Relaxed point defects in Sn4B2O11 (P2/c)

Each is one defect in a periodic cell, named by the atoms that it adds and removes. Nearby atoms may have rearranged, and its site needn't be the most stable one. Unless it was free, the lattice is the bulk crystal's, which may come from another functional.

One interstitial Sn atom (B12O66Sn25, charge +4), loosely relaxed in r2SCAN:
103
Lattice="9.0318 3.222 0.0006 0 9.666 0 -0.4896 -3.222 13.3819" pbc="T T T"
O 7.039 8.043 0.186
O 7.28 4.858 0.301
O 7.328 11.206 0.294
O 5.182 2.973 1.339
O 5.15 6.542 1.303
O 5.157 9.415 1.367
O 0.205 0.003 1.624
O 0.256 3.231 1.601
Sn 7.144 3.203 1.575
O 0.25 6.382 1.61
Sn 1.497 1.602 1.735
Sn 7.273 6.403 1.662
Sn 7.258 9.692 1.674
O 2.869 3.201 1.752
Sn 1.557 4.806 1.76
O 2.865 6.47 1.799
Sn 1.406 8.047 1.781
O 2.856 9.634 1.76
B 4.216 3.401 2.14
B 4.139 9.864 2.202
B 4.142 6.664 2.275
O 7.15 4.824 2.904
O 7.196 8.046 2.874
O 7.226 11.278 2.917
O 4.403 4.101 3.32
O 4.435 0.822 3.352
O 4.429 7.227 3.45
O 1.528 1.575 3.753
O 1.542 4.817 3.77
O 1.543 8.024 3.776
B 4.549 3.444 4.554
B 4.559 9.858 4.613
B 4.559 6.616 4.711
O 8.518 3.214 4.931
O 8.518 6.435 4.888
O 8.517 9.664 4.903
Sn 7.266 1.617 4.992
O 5.896 3.25 4.957
Sn 7.274 4.828 4.978
Sn 7.284 8.059 4.988
O 5.904 9.682 4.997
Sn 1.562 -0.029 5.117
Sn 1.573 3.19 5.1
Sn 1.564 6.41 5.132
O 5.912 6.468 5.069
O 3.553 3.001 5.297
O 3.546 9.443 5.337
O 3.541 6.198 5.424
O 1.365 1.576 6.389
O 1.318 4.783 6.384
O 1.334 8.027 6.394
O 7.211 1.601 7.018
O 7.236 4.833 6.995
O 7.257 8.097 7.011
O 5.036 6.672 7.897
O 5.031 3.416 8.041
O 5.019 0.191 8.114
Sn 7.01 6.46 8.229
Sn 7.015 3.215 8.253
O 2.659 6.403 8.267
Sn 6.997 9.669 8.322
Sn 1.305 1.58 8.418
O 2.673 3.174 8.39
Sn 1.288 4.805 8.412
Sn 1.301 8.024 8.429
O 2.677 -0.059 8.472
O 0.055 -0.025 8.488
O 0.05 3.199 8.474
O 0.044 6.428 8.515
B 4.012 6.271 8.611
B 4.015 2.994 8.757
B 4.025 -0.258 8.858
O 7.017 4.837 9.566
O 7.012 8.022 9.632
O 7.019 1.637 9.658
O 4.152 5.684 9.88
O 4.153 2.355 10.021
O 4.192 8.738 10.087
O 1.447 -1.668 10.513
O 1.326 1.608 10.503
O 1.401 4.805 10.503
B 4.421 6.205 11.065
B 4.414 2.982 11.165
B 4.373 -0.215 11.261
Sn 7.262 4.808 11.519
O 5.692 3.284 11.64
O 5.712 6.33 11.586
Sn 7.042 8.046 11.643
O 5.717 -0.018 11.657
Sn 7.095 1.581 11.67
Sn 1.446 -0.021 11.812
Sn 1.342 3.203 11.795
O 8.37 3.178 11.777
Sn 1.337 6.414 11.797
O 8.326 6.467 11.784
O 8.323 9.63 11.774
O 3.406 0.241 12.042
O 3.447 3.443 12.046
O 3.475 6.225 12.098
O 1.295 -1.654 13.098
O 1.229 1.625 13.105
O 1.362 4.809 13.148
Sn 4.43 4.794 13.283

One interstitial Sn atom (B12O66Sn25, charge +2), loosely relaxed in r2SCAN:
103
Lattice="9.0318 3.222 0.0006 0 9.666 0 -0.4896 -3.222 13.3819" pbc="T T T"
Sn 4.507 8.042 0.003
O 7.352 4.826 0.305
O 7.182 8.038 0.283
O 7.376 11.231 0.3
O 5.224 3.015 1.376
O 5.237 6.267 1.503
O 0.27 -0.007 1.643
Sn 7.201 3.204 1.588
O 0.299 6.427 1.646
Sn 7.272 6.41 1.646
O 5.266 9.599 1.55
Sn 1.515 1.617 1.731
O 0.282 3.236 1.656
O 2.898 3.232 1.736
Sn 1.562 4.826 1.737
Sn 7.29 9.672 1.655
O 2.921 6.47 1.782
Sn 1.492 8.064 1.774
O 2.936 9.704 1.772
B 4.241 3.44 2.15
B 4.22 6.591 2.332
B 4.218 9.993 2.293
O 7.266 4.806 2.923
O 7.254 8.043 2.919
O 7.288 11.283 2.926
O 4.387 4.119 3.351
O 4.327 0.965 3.487
O 4.348 7.278 3.494
O 1.527 1.59 3.764
O 1.558 4.832 3.767
O 1.557 8.04 3.784
B 4.548 3.453 4.573
B 4.547 6.638 4.722
B 4.537 9.907 4.674
O 8.525 6.441 4.943
O 8.524 9.665 4.947
Sn 7.272 1.62 4.975
O 8.528 3.216 4.985
O 5.898 3.252 4.956
Sn 7.281 4.832 4.974
O 5.907 6.461 5.042
Sn 7.277 8.06 4.982
O 5.896 9.691 4.979
Sn 1.571 -0.015 5.121
Sn 1.574 3.204 5.094
Sn 1.574 6.419 5.127
O 3.553 3.036 5.336
O 3.549 9.442 5.411
O 3.546 6.207 5.462
O 1.371 1.594 6.388
O 1.329 4.793 6.383
O 1.341 8.029 6.388
O 7.162 1.61 6.999
O 7.192 4.841 6.998
O 7.203 8.076 7.003
O 4.986 6.663 7.929
O 4.983 3.428 7.976
O 4.98 0.167 8.052
Sn 6.961 3.22 8.265
O 2.625 6.408 8.342
Sn 6.961 6.45 8.259
Sn 6.96 9.666 8.293
O 0.005 -0.013 8.401
O 2.635 -0.049 8.43
Sn 1.262 1.582 8.412
O 0.011 3.203 8.441
O 2.636 3.179 8.407
Sn 1.255 4.81 8.405
O 0.009 6.43 8.443
Sn 1.252 8.039 8.412
B 3.995 2.963 8.712
B 3.984 6.231 8.666
B 3.985 -0.25 8.814
O 7.006 1.615 9.621
O 6.974 4.829 9.602
O 6.975 8.037 9.615
O 4.205 2.238 9.899
O 4.178 5.589 9.894
O 4.144 8.749 10.036
O 1.267 -1.601 10.464
O 1.246 1.585 10.46
O 1.278 4.827 10.469
B 4.316 2.876 11.092
B 4.311 6.276 11.055
B 4.292 -0.237 11.236
O 5.635 -0.031 11.649
O 5.598 3.163 11.613
Sn 7.042 4.803 11.611
O 5.609 6.398 11.602
Sn 6.971 8.04 11.642
Sn 7.018 1.585 11.654
Sn 1.245 3.196 11.734
O 8.264 3.207 11.742
O 8.235 6.442 11.74
Sn 1.255 6.461 11.738
O 8.248 9.631 11.732
Sn 1.332 0 11.8
O 3.267 3.271 11.836
O 3.295 6.599 11.887
O 3.31 0.188 12.01
O 1.18 -1.624 13.081
O 1.156 1.637 13.085
O 1.354 4.835 13.103

One interstitial Sn atom (B12O66Sn25, charge +3, atomic moments summing to 0.9 μB), loosely relaxed in r2SCAN:
103
Lattice="9.0318 3.222 0.0006 0 9.666 0 -0.4896 -3.222 13.3819" pbc="T T T"
Sn 4.494 8.044 0.004
O 7.049 8.043 0.233
O 7.29 4.839 0.29
O 7.316 11.229 0.285
O 5.166 2.989 1.365
O 5.146 6.429 1.403
O 5.164 9.51 1.472
O 0.211 -0.001 1.615
O 0.233 3.242 1.612
Sn 7.139 3.208 1.572
O 0.247 6.416 1.602
Sn 7.228 6.418 1.622
Sn 7.237 9.675 1.63
Sn 1.465 1.62 1.736
O 2.848 3.225 1.758
Sn 1.519 4.823 1.752
O 2.86 6.477 1.828
Sn 1.412 8.06 1.802
O 2.863 9.678 1.793
B 4.195 3.429 2.148
B 4.152 6.623 2.337
B 4.144 9.947 2.273
O 7.176 4.828 2.899
O 7.202 8.049 2.891
O 7.23 11.273 2.906
O 4.37 4.134 3.331
O 4.35 0.919 3.442
O 4.363 7.255 3.504
O 1.502 1.584 3.758
O 1.524 4.834 3.77
O 1.531 8.035 3.795
B 4.529 3.461 4.556
B 4.535 6.625 4.746
B 4.528 9.892 4.659
O 8.505 3.218 4.942
O 5.877 3.257 4.941
O 8.504 6.44 4.906
O 8.503 9.669 4.921
Sn 7.254 1.622 4.974
Sn 7.263 4.833 4.967
Sn 7.268 8.063 4.978
O 5.881 9.69 4.989
Sn 1.545 -0.018 5.122
Sn 1.553 3.201 5.09
Sn 1.548 6.415 5.14
O 5.893 6.465 5.074
O 3.534 3.026 5.308
O 3.528 9.446 5.389
O 3.524 6.196 5.47
O 1.356 1.591 6.386
O 1.306 4.785 6.385
O 1.322 8.032 6.394
O 7.179 1.612 6.999
O 7.212 4.837 6.993
O 7.227 8.083 7.002
O 5.01 6.674 7.921
O 5.005 3.424 7.997
O 4.998 0.176 8.077
Sn 6.985 6.452 8.248
Sn 6.988 3.22 8.262
O 2.641 6.403 8.313
Sn 6.98 9.671 8.294
O 2.655 -0.054 8.445
O 0.031 -0.015 8.444
Sn 1.28 1.583 8.412
O 2.652 3.18 8.399
Sn 1.265 4.807 8.408
Sn 1.27 8.033 8.418
O 0.03 3.2 8.467
O 0.028 6.428 8.479
B 3.999 6.243 8.643
B 4.006 2.977 8.727
B 4.004 -0.259 8.83
O 7.031 1.62 9.628
O 7.002 4.832 9.594
O 7.01 8.037 9.615
O 4.184 2.283 9.944
O 4.168 5.613 9.884
O 4.162 8.735 10.054
O 1.357 -1.625 10.486
O 1.302 1.595 10.48
O 1.329 4.82 10.495
B 4.389 2.922 11.114
B 4.383 6.244 11.051
B 4.336 -0.226 11.238
O 5.682 -0.021 11.627
Sn 7.065 1.582 11.65
O 5.669 3.19 11.594
Sn 7.118 4.809 11.591
O 5.674 6.395 11.557
Sn 7.013 8.049 11.634
Sn 1.391 -0.007 11.814
Sn 1.293 3.195 11.754
O 8.321 3.203 11.77
Sn 1.305 6.451 11.762
O 8.285 6.454 11.784
O 8.302 9.628 11.774
O 3.367 3.358 11.911
O 3.364 0.214 12.02
O 3.388 6.438 11.985
O 1.243 -1.637 13.095
O 1.215 1.641 13.098
O 1.494 4.826 13.157

O in place of one B atom (B11O67Sn24, charge +1, atomic moments summing to 1.7 μB), relaxed in r2SCAN:
102
Lattice="9.0318 3.222 0.0006 0 9.666 0 -0.4896 -3.222 13.3819" pbc="T T T"
O 7.445 4.807 0.295
O 7.326 8.052 0.295
O 7.387 11.227 0.297
O 5.233 3.038 1.258
O 5.225 6.226 1.332
O 5.054 9.218 1.273
Sn 7.199 3.208 1.572
Sn 7.191 6.422 1.582
Sn 7.318 9.646 1.586
O 0.301 -0.024 1.722
Sn 1.451 1.662 1.725
O 2.896 3.214 1.684
O 0.232 3.267 1.711
Sn 1.578 4.815 1.725
O 0.296 6.402 1.714
O 2.898 6.446 1.695
Sn 1.516 8.007 1.735
O 4.28 10.152 1.732
O 2.916 9.738 1.777
B 4.257 3.392 2.085
B 4.24 6.621 2.124
O 7.251 4.813 2.899
O 7.144 8.076 2.891
O 7.168 11.241 2.884
O 4.436 3.948 3.328
O 4.371 7.24 3.34
O 1.554 1.625 3.761
O 1.56 4.814 3.763
O 1.54 8.034 3.755
O 4.338 1.69 4.191
B 4.606 3.098 4.466
B 4.526 6.63 4.569
B 4.545 10.138 4.831
O 8.552 3.25 4.937
O 8.476 6.459 4.937
O 5.89 9.749 4.924
O 8.516 9.654 4.924
Sn 7.317 1.64 4.962
O 5.957 3.228 5.018
Sn 7.222 4.84 4.952
O 5.875 6.473 4.976
Sn 7.21 8.08 4.952
Sn 1.576 -0.017 5.085
Sn 1.496 3.222 5.092
Sn 1.573 6.422 5.102
O 3.554 9.361 5.232
O 3.542 6.212 5.35
O 3.55 3.25 5.475
O 1.431 1.6 6.377
O 1.346 4.811 6.391
O 1.362 8.033 6.378
O 7.192 1.618 6.992
O 7.185 4.853 6.985
O 7.153 8.079 6.975
O 4.987 0.187 8.012
O 4.99 3.404 8.05
O 4.986 6.63 8.045
Sn 6.972 3.231 8.271
Sn 6.967 6.452 8.267
Sn 6.972 9.675 8.28
O 0.027 -0.004 8.391
O 2.651 -0.039 8.399
Sn 1.28 1.599 8.423
O 0.021 3.212 8.387
O 2.651 3.191 8.429
Sn 1.275 4.815 8.432
O 0.022 6.432 8.406
O 2.644 6.407 8.399
Sn 1.272 8.037 8.418
B 4.001 -0.225 8.797
B 4.001 2.997 8.826
B 3.99 6.225 8.813
O 7.004 1.614 9.603
O 6.998 4.837 9.6
O 7.008 8.053 9.596
O 4.159 2.344 10.042
O 4.128 5.59 10.041
O 4.17 8.802 10.016
O 1.312 -1.617 10.469
O 1.301 1.612 10.464
O 1.297 4.831 10.477
B 4.314 -0.224 11.239
B 4.312 2.99 11.26
B 4.3 6.217 11.261
Sn 7.032 1.592 11.636
Sn 7.029 4.814 11.63
Sn 7.028 8.033 11.628
O 5.662 -0.039 11.653
O 5.661 3.184 11.663
O 8.284 3.215 11.689
O 5.65 6.41 11.657
O 8.285 6.432 11.698
O 8.283 9.647 11.691
Sn 1.34 0.004 11.783
Sn 1.344 3.222 11.79
Sn 1.332 6.445 11.791
O 3.32 0.176 12.012
O 3.322 3.405 12.032
O 3.32 6.601 12.071
O 1.139 -1.604 13.09
O 1.14 1.617 13.08
O 1.159 4.845 13.106

O in place of one B atom (B11O67Sn24, charge -1), loosely relaxed in r2SCAN:
102
Lattice="9.0318 3.222 0.0006 0 9.666 0 -0.4896 -3.222 13.3819" pbc="T T T"
O 7.417 4.825 0.28
O 7.422 8.05 0.287
O 7.42 11.262 0.277
O 5.21 9.343 1.084
O 5.24 3.046 1.256
O 5.23 6.286 1.294
Sn 7.201 3.225 1.579
Sn 7.203 6.436 1.582
Sn 7.236 9.671 1.585
O 0.272 0.017 1.703
Sn 1.557 1.64 1.741
O 0.26 3.23 1.707
O 2.902 3.248 1.651
Sn 1.54 4.834 1.732
O 0.264 6.435 1.696
O 2.884 6.449 1.653
Sn 1.522 8.056 1.731
O 2.864 9.659 1.653
B 4.266 3.394 2.097
B 4.227 6.574 2.117
O 4.333 9.14 2.082
O 7.223 4.836 2.904
O 7.167 8.061 2.901
O 7.241 11.269 2.882
O 4.416 3.944 3.329
O 4.351 7.001 3.4
O 1.559 1.623 3.772
O 1.544 4.848 3.77
O 1.53 8.025 3.768
O 4.502 1.644 3.991
B 4.501 3.036 4.485
B 4.525 6.557 4.673
B 4.565 10.143 4.679
Sn 7.249 1.638 4.943
O 5.907 9.688 4.922
O 5.935 3.229 5.047
O 8.544 3.23 4.951
Sn 7.227 4.822 4.961
O 8.514 6.438 4.959
Sn 7.252 8.06 4.959
O 8.514 9.674 4.963
Sn 1.583 -0.009 5.072
Sn 1.605 3.23 5.119
Sn 1.575 6.436 5.114
O 5.889 6.453 5.074
O 3.558 9.408 5.155
O 3.531 3.273 5.469
O 3.531 6.308 5.51
O 1.383 1.579 6.399
O 1.289 4.833 6.409
O 1.371 8.057 6.399
O 7.189 1.617 7.001
O 7.204 4.849 7.009
O 7.169 8.078 6.997
O 4.984 0.185 8.028
O 4.985 3.417 8.069
O 4.988 6.645 8.067
Sn 6.966 3.231 8.267
Sn 6.971 6.452 8.271
Sn 6.971 9.677 8.277
O 0.017 -0.008 8.429
O 2.65 -0.033 8.416
Sn 1.268 1.598 8.419
O 0.018 3.218 8.426
O 2.643 3.193 8.437
Sn 1.271 4.823 8.428
O 0.017 6.443 8.432
O 2.647 6.414 8.432
Sn 1.272 8.043 8.423
B 3.996 -0.226 8.807
B 3.99 2.997 8.827
B 3.993 6.217 8.822
O 6.98 1.616 9.605
O 6.989 4.837 9.605
O 6.993 8.061 9.603
O 4.146 2.332 10.04
O 4.15 5.555 10.035
O 4.163 8.792 10.024
O 1.308 -1.606 10.465
O 1.303 1.614 10.463
O 1.303 4.838 10.466
B 4.308 -0.22 11.24
B 4.303 6.216 11.245
B 4.302 2.995 11.25
O 5.652 -0.029 11.643
Sn 7.025 1.601 11.638
O 5.648 3.194 11.648
Sn 7.024 4.822 11.636
O 5.647 6.415 11.649
Sn 7.029 8.046 11.636
O 8.277 3.22 11.657
O 8.276 6.438 11.651
O 8.279 9.665 11.654
Sn 1.331 0.006 11.791
Sn 1.327 3.23 11.79
Sn 1.327 6.452 11.795
O 3.313 0.195 12.003
O 3.31 3.417 12.013
O 3.31 6.639 12.007
O 1.12 -1.596 13.075
O 1.118 1.623 13.07
O 1.108 4.843 13.068

O in place of one B atom (B11O67Sn24, charge -3), loosely relaxed in r2SCAN:
102
Lattice="9.0318 3.222 0.0006 0 9.666 0 -0.4896 -3.222 13.3819" pbc="T T T"
O 7.543 8.014 0.247
O 7.415 4.828 0.258
O 7.333 11.222 0.259
O 5.215 3.065 1.173
O 5.263 9.12 1.276
O 5.296 6.23 1.426
O 2.915 6.632 1.503
Sn 7.155 3.205 1.575
O 2.895 3.318 1.626
Sn 7.244 6.433 1.582
Sn 7.214 9.615 1.596
O 0.143 0.022 1.674
Sn 1.51 1.648 1.717
O 0.308 3.285 1.691
Sn 1.619 4.962 1.719
O 0.274 6.514 1.674
Sn 1.583 8.18 1.711
O 2.723 9.8 1.694
B 4.258 3.397 2.049
B 4.351 6.948 2.159
O 4.667 8.384 2.39
O 7.267 4.818 2.912
O 7.357 8.021 2.937
O 7.188 11.249 2.89
O 4.481 3.832 3.307
O 4.007 6.576 3.509
O 1.505 1.662 3.793
O 1.556 4.876 3.776
O 1.481 8.043 3.787
O 4.494 1.581 4.034
B 4.508 2.979 4.474
B 4.57 10.079 4.701
B 4.46 6.468 4.755
Sn 7.27 1.619 4.929
Sn 7.203 4.813 4.942
Sn 1.586 0.012 5.038
O 8.536 3.235 4.997
O 8.503 6.424 5.033
O 5.87 6.457 5.019
Sn 7.266 8.053 4.957
O 5.919 9.655 4.965
O 8.535 9.67 5.017
Sn 1.596 3.245 5.103
O 5.938 3.193 5.075
Sn 1.64 6.461 5.103
O 3.556 9.366 5.201
O 3.531 3.281 5.445
O 3.55 6.346 5.738
O 1.408 1.588 6.405
O 1.291 4.839 6.409
O 1.36 8.083 6.401
O 7.188 1.616 7.003
O 7.172 4.859 7.005
O 7.158 8.074 7.006
O 4.981 0.195 8.023
O 4.982 3.424 8.059
O 4.99 6.666 8.102
Sn 6.964 3.234 8.253
Sn 6.97 6.457 8.275
Sn 6.969 9.681 8.274
O 0.01 0.011 8.423
O 2.652 -0.013 8.418
Sn 1.268 1.613 8.406
O 0.013 3.228 8.415
O 2.644 3.209 8.425
Sn 1.269 4.838 8.413
O 2.645 6.43 8.446
O 0.013 6.456 8.425
Sn 1.269 8.061 8.4
B 3.993 -0.219 8.799
B 3.985 3.004 8.814
B 3.985 6.221 8.831
O 6.963 1.623 9.596
O 6.977 4.841 9.593
O 6.988 8.071 9.603
O 4.144 2.329 10.02
O 4.138 5.531 10.031
O 4.166 8.787 10.007
O 1.318 -1.579 10.428
O 1.308 1.652 10.439
O 1.309 4.87 10.437
B 4.306 -0.21 11.219
B 4.302 3.008 11.225
B 4.298 6.212 11.235
O 5.645 -0.019 11.62
Sn 7.025 1.616 11.639
O 5.643 3.203 11.618
O 8.276 3.23 11.564
Sn 7.031 4.83 11.632
O 5.642 6.407 11.623
O 8.273 6.454 11.584
Sn 7.026 8.054 11.646
O 8.264 9.679 11.6
Sn 1.317 0.049 11.768
Sn 1.321 3.276 11.79
Sn 1.319 6.498 11.79
O 3.306 0.229 11.957
O 3.312 3.453 11.972
O 3.31 6.675 11.974
O 1.066 -1.534 13.009
O 1.119 1.665 13.033
O 1.042 4.896 13.002

O in place of one B atom (B11O67Sn24, charge -2, atomic moments summing to 0.9 μB), loosely relaxed in r2SCAN:
102
Lattice="9.0318 3.222 0.0006 0 9.666 0 -0.4896 -3.222 13.3819" pbc="T T T"
O 7.396 4.832 0.269
O 7.503 8.028 0.271
O 7.362 11.232 0.264
O 5.302 9.117 1.123
O 5.217 3.032 1.208
O 5.292 6.264 1.399
O 2.917 6.582 1.518
Sn 7.157 3.211 1.582
O 2.898 3.279 1.634
Sn 7.259 6.43 1.595
Sn 7.307 9.648 1.587
O 0.15 0.02 1.684
Sn 1.53 1.62 1.726
O 0.303 3.263 1.705
Sn 1.612 4.901 1.726
O 0.316 6.489 1.683
Sn 1.561 8.164 1.716
O 2.745 9.749 1.744
B 4.256 3.382 2.071
B 4.255 6.796 2.102
O 4.727 8.544 2.182
O 7.238 4.827 2.912
O 7.277 8.054 2.916
O 7.193 11.237 2.884
O 4.451 3.877 3.314
O 4.088 6.77 3.482
O 1.508 1.657 3.791
O 1.578 4.879 3.771
O 1.482 8.033 3.78
O 4.497 1.604 4.012
B 4.503 3 4.478
B 4.476 6.504 4.734
B 4.566 10.107 4.695
Sn 7.259 1.626 4.938
Sn 1.582 0.007 5.042
O 8.536 3.232 4.973
Sn 7.211 4.818 4.952
O 8.501 6.437 4.993
O 5.874 6.458 5.025
Sn 7.257 8.06 4.962
O 5.91 9.668 4.955
O 8.523 9.673 4.994
Sn 1.596 3.243 5.107
O 5.938 3.207 5.058
Sn 1.61 6.459 5.113
O 3.555 9.38 5.175
O 3.529 3.27 5.455
O 3.542 6.326 5.672
O 1.392 1.587 6.403
O 1.285 4.84 6.407
O 1.359 8.08 6.403
O 7.185 1.619 7.002
O 7.18 4.859 7.006
O 7.159 8.077 7.003
O 4.978 0.194 8.028
O 4.981 3.423 8.064
O 4.986 6.66 8.086
Sn 6.962 3.234 8.258
Sn 6.967 6.458 8.275
Sn 6.966 9.684 8.275
O 0.009 0.008 8.427
O 2.649 -0.017 8.423
Sn 1.267 1.61 8.416
O 0.012 3.226 8.419
O 2.641 3.206 8.43
Sn 1.267 4.834 8.422
O 2.641 6.427 8.438
O 0.012 6.454 8.424
Sn 1.267 8.059 8.413
B 3.991 -0.219 8.806
B 3.984 3.006 8.82
B 3.984 6.224 8.826
O 6.967 1.623 9.601
O 6.978 4.841 9.596
O 6.987 8.07 9.601
O 4.142 2.34 10.032
O 4.139 5.549 10.033
O 4.164 8.792 10.018
O 1.309 -1.587 10.444
O 1.303 1.639 10.454
O 1.304 4.861 10.451
B 4.305 -0.213 11.233
B 4.3 3.01 11.239
B 4.296 6.217 11.241
O 5.647 -0.023 11.639
Sn 7.024 1.614 11.637
O 5.644 3.208 11.636
O 8.272 3.23 11.611
Sn 7.029 4.83 11.63
O 5.641 6.408 11.64
O 8.272 6.448 11.622
Sn 7.027 8.048 11.635
O 8.262 9.675 11.627
Sn 1.319 0.034 11.781
Sn 1.322 3.26 11.792
Sn 1.317 6.485 11.795
O 3.308 0.218 11.981
O 3.311 3.444 11.997
O 3.309 6.662 11.995
O 1.08 -1.555 13.035
O 1.063 4.879 13.024
O 1.122 1.651 13.054

O in place of one Sn atom (B12O67Sn23, charge +2), loosely relaxed in r2SCAN:
102
Lattice="9.0318 3.222 0.0006 0 9.666 0 -0.4896 -3.222 13.3819" pbc="T T T"
O 7.406 4.833 0.318
O 7.421 8.044 0.308
O 7.397 11.286 0.304
O 5.257 9.453 1.302
O 5.251 3.077 1.365
O 5.24 6.251 1.387
Sn 7.237 3.235 1.606
Sn 7.223 6.452 1.604
O 2.912 9.689 1.618
Sn 7.225 9.677 1.588
O 0.268 0.044 1.739
Sn 1.545 1.65 1.749
O 2.899 3.275 1.672
Sn 1.495 4.862 1.73
O 0.253 6.489 1.688
O 2.901 6.509 1.704
Sn 1.515 8.096 1.722
O 0.261 3.232 1.755
B 4.216 3.421 2.104
B 4.233 6.654 2.141
B 4.238 9.83 2.054
O 7.237 8.068 2.947
O 7.218 11.295 2.931
O 7.238 4.864 2.973
O 4.394 10.417 3.296
O 4.351 3.974 3.382
O 4.384 7.238 3.396
O 1.597 4.981 3.711
O 1.581 8.153 3.746
O 1.735 1.62 3.759
B 4.57 3.263 4.541
B 4.571 6.61 4.613
B 4.562 9.872 4.555
Sn 7.346 1.65 4.97
O 5.888 3.236 5.014
O 8.56 3.275 4.954
Sn 7.267 4.828 4.998
Sn 1.637 6.527 4.959
O 5.951 6.476 5.003
Sn 7.204 8.167 4.97
O 8.564 9.683 5.002
O 5.911 9.772 4.977
Sn 1.651 0.103 5.115
O 3.601 2.586 5.149
O 8.602 6.57 5.107
O 3.606 9.394 5.331
O 3.582 6.187 5.391
O 1 3.567 5.461
O 1.149 4.606 6.259
O 1.396 8.034 6.352
O 1.296 1.52 6.49
O 7.179 1.638 6.995
O 7.165 4.863 7.001
O 7.132 8.08 6.986
O 4.971 0.195 8.037
O 4.956 3.403 7.998
O 4.946 6.633 8.035
Sn 6.949 3.229 8.297
O 2.605 6.3 8.302
O 0.018 6.392 8.328
Sn 6.927 6.466 8.296
Sn 6.951 9.679 8.283
O 2.637 -0.064 8.426
O -0.004 -0.043 8.447
O -0.014 3.206 8.417
O 2.611 3.212 8.413
Sn 1.261 8.011 8.387
Sn 1.248 1.572 8.466
Sn 1.224 4.776 8.564
B 3.986 -0.227 8.808
B 3.967 3.029 8.796
B 3.95 6.18 8.776
O 6.965 1.607 9.608
O 6.948 4.839 9.602
O 6.991 8.07 9.606
O 4.141 2.409 10.022
O 4.08 5.597 10.025
O 4.164 8.811 10.034
O 1.318 -1.635 10.443
O 1.307 1.629 10.481
O 1.292 4.835 10.539
B 4.291 6.24 11.244
B 4.307 -0.211 11.261
B 4.299 3.02 11.264
O 8.269 3.221 11.65
O 5.645 6.419 11.619
O 5.645 -0.023 11.665
Sn 7.022 1.604 11.66
O 5.644 3.197 11.663
Sn 7.017 4.827 11.653
O 8.271 6.44 11.673
Sn 7.026 8.051 11.652
O 8.275 9.671 11.67
Sn 1.314 0.002 11.776
Sn 1.317 3.226 11.846
Sn 1.327 6.471 11.828
O 3.298 0.194 12.009
O 3.304 3.403 12.042
O 3.314 6.647 12.036
O 1.116 -1.572 13.09
O 1.118 1.614 13.091
O 1.109 4.861 13.094

O in place of one Sn atom (B12O67Sn23, charge -2), loosely relaxed in r2SCAN:
102
Lattice="9.0318 3.222 0.0006 0 9.666 0 -0.4896 -3.222 13.3819" pbc="T T T"
O 7.417 4.817 0.301
O 7.518 7.946 0.32
O 7.394 11.182 0.262
O 5.317 9.429 1.338
O 5.366 3.064 1.398
O 3.131 3.654 1.423
O 5.215 6.282 1.365
Sn 7.306 3.15 1.601
Sn 7.19 6.369 1.61
Sn 7.273 9.612 1.592
Sn 1.645 4.876 1.726
O 0.309 6.412 1.732
O 2.897 6.558 1.741
Sn 1.524 8.155 1.718
O 0.187 -0.131 1.767
O 2.99 9.472 1.751
O 0.364 3.181 2.036
B 4.326 3.616 2.036
B 4.228 6.719 2.138
B 4.248 9.795 2.079
O 1.193 2.069 2.272
O 7.223 4.82 2.944
O 7.282 7.99 2.927
O 7.219 11.182 2.949
O 4.436 0.843 3.296
O 4.403 4.136 3.351
O 4.42 7.308 3.383
O 1.286 1.77 3.75
O 1.569 4.865 3.81
O 1.515 8.032 3.806
B 4.553 3.442 4.522
B 4.522 9.894 4.506
B 4.547 6.653 4.59
Sn 7.232 1.598 4.949
Sn 1.525 -0.018 5.043
O 5.892 3.241 4.958
O 8.498 3.208 5.013
Sn 7.277 4.846 4.955
O 5.888 6.457 5.009
Sn 7.243 8.063 4.964
O 5.851 9.662 4.994
O 8.504 9.657 5.039
Sn 1.577 3.287 5.138
Sn 1.566 6.456 5.116
O 8.507 6.474 5.077
O 3.556 3.017 5.296
O 3.5 9.547 5.288
O 3.551 6.275 5.373
O 1.378 1.597 6.343
O 1.391 4.847 6.44
O 1.384 8.058 6.408
O 7.14 1.62 6.985
O 7.144 4.838 6.985
O 7.135 8.068 6.999
O 4.979 0.192 8.022
O 4.975 3.402 8.019
O 4.978 6.629 8.04
Sn 6.959 3.222 8.282
Sn 6.96 6.441 8.279
Sn 6.959 9.669 8.289
O 0.008 -0.001 8.357
O 2.65 -0.017 8.392
Sn 1.27 1.589 8.417
O 0.014 3.208 8.378
O 2.642 3.181 8.392
O 0.002 6.434 8.379
O 2.648 6.4 8.399
Sn 1.268 8.041 8.43
Sn 1.26 4.824 8.471
B 3.989 -0.219 8.797
B 3.987 2.995 8.799
B 3.985 6.205 8.806
O 6.98 1.609 9.601
O 6.973 4.826 9.592
O 6.982 8.042 9.597
O 4.154 2.354 10.012
O 4.149 5.539 10.01
O 4.164 8.789 10.004
O 1.338 -1.612 10.415
O 1.309 1.599 10.45
O 1.313 4.856 10.477
B 4.322 -0.206 11.217
B 4.305 2.979 11.247
B 4.308 6.178 11.238
O 5.667 -0.042 11.621
O 8.276 3.211 11.572
O 5.659 6.356 11.633
O 8.268 6.419 11.597
Sn 7.022 8.019 11.645
O 8.268 9.63 11.616
Sn 7.066 1.586 11.665
O 5.648 3.165 11.651
Sn 7.041 4.792 11.651
Sn 1.352 -0.02 11.845
Sn 1.317 3.227 11.775
Sn 1.327 6.51 11.882
O 3.342 0.266 11.953
O 3.309 3.389 12.009
O 3.334 6.609 12.005
O 1.067 -1.565 13.032
O 1.105 4.825 13.044
O 1.025 1.644 13.051
